Relaxed point defects in Hf3Al (Pm-3m)

Each is one defect in a periodic cell, named by the atoms that it adds and removes. Nearby atoms may have rearranged, and its site needn't be the most stable one. Unless it was free, the lattice is the bulk crystal's, which may come from another functional.

One Hf vacancy (Al12Hf35), relaxed in r2SCAN:
47
Lattice="4.32 8.6399 4.32 4.32 4.32 -8.6399 -8.6399 4.32 4.32" pbc="T T T"
Hf 2.23 4.347 -6.479
Hf 0.029 6.487 -6.47
Hf 6.41 8.613 -6.481
Al 0.035 4.345 -4.332
Hf 2.233 6.489 -4.338
Al 0 8.64 -4.32
Al 4.328 8.676 -4.287
Hf 2.177 10.803 -4.318
Hf 6.48 10.8 -4.32
Hf 2.16 4.32 -2.16
Hf -0.001 6.51 -2.196
Hf 2.176 8.646 -2.167
Hf -2.228 8.657 -2.166
Hf -0.029 10.793 -2.17
Hf 2.16 12.96 -2.16
Hf 4.353 10.833 -2.145
Hf -2.107 2.168 0.012
Al -4.289 4.306 0.017
Al -0.004 4.359 -0.042
Hf -6.458 6.475 -0.008
Hf -2.16 6.48 0
Hf 2.138 6.485 0.008
Al -4.316 8.601 0.042
Al 4.32 8.64 0
Al -0.031 8.654 -0.017
Hf -2.213 10.792 -0.012
Hf 2.151 10.805 -0.016
Al -0.034 12.943 -0.012
Hf 2.143 15.117 -0.002
Hf 4.324 10.807 2.116
Hf 2.17 12.948 2.15
Hf -2.092 4.303 2.166
Hf -4.319 6.45 2.196
Hf 0.001 6.523 2.159
Hf -2.17 8.652 2.17
Hf 2.169 8.659 2.157
Hf -4.324 10.793 2.204
Hf 0 10.8 2.16
Hf -2.169 12.941 2.163
Hf -0.001 15.076 2.16
Hf -6.553 6.471 4.338
Al -4.355 8.615 4.332
Al 0.034 8.657 4.332
Hf -2.151 10.794 4.336
Hf -4.353 10.766 6.465
Hf -2.176 12.954 6.487
Al -4.328 12.924 8.607

One Al vacancy (Al11Hf36), relaxed in r2SCAN:
47
Lattice="4.32 8.6399 4.32 4.32 4.32 -8.6399 -8.6399 4.32 4.32" pbc="T T T"
Hf 2.144 4.32 -6.464
Hf 4.322 6.498 -6.459
Hf 2.16 2.16 -4.32
Al 0.001 4.32 -4.321
Hf -2.142 6.463 -4.319
Hf 2.161 6.49 -4.319
Al -0.03 8.639 -4.321
Al 4.323 8.64 -4.323
Hf 6.459 10.782 -4.322
Hf -2.16 4.32 -2.16
Hf 2.166 4.323 -2.164
Hf 0.003 6.477 -2.156
Hf 4.32 6.48 -2.16
Hf 2.161 8.64 -2.161
Hf 0.003 10.804 -2.157
Hf 4.319 10.79 -2.161
Hf 2.164 12.957 -2.166
Hf -4.319 6.463 -2.142
Hf -2.134 8.641 -2.134
Al -4.321 4.32 0.001
Al 0 4.291 0
Hf -2.156 6.477 0.003
Hf 2.157 6.476 -0.003
Al -4.321 8.639 -0.03
Al 0 8.64 0
Al 4.321 8.641 0.03
Hf -2.157 10.804 0.003
Hf 2.156 10.803 -0.003
Al 0 12.989 0
Hf -6.464 4.32 2.144
Hf 2.134 8.639 2.134
Hf 4.319 10.816 2.142
Hf -4.32 2.16 2.16
Hf -2.164 4.323 2.166
Hf 2.16 4.32 2.16
Hf -4.319 6.49 2.161
Hf -0.003 6.476 2.157
Hf -2.161 8.64 2.161
Hf -0.003 10.803 2.156
Hf -2.166 12.957 2.164
Hf -6.459 6.498 4.322
Hf -2.16 6.48 4.32
Al -4.323 8.64 4.323
Al 0.03 8.641 4.321
Hf -2.161 10.79 4.319
Hf 2.142 10.816 4.319
Hf -4.322 10.782 6.459
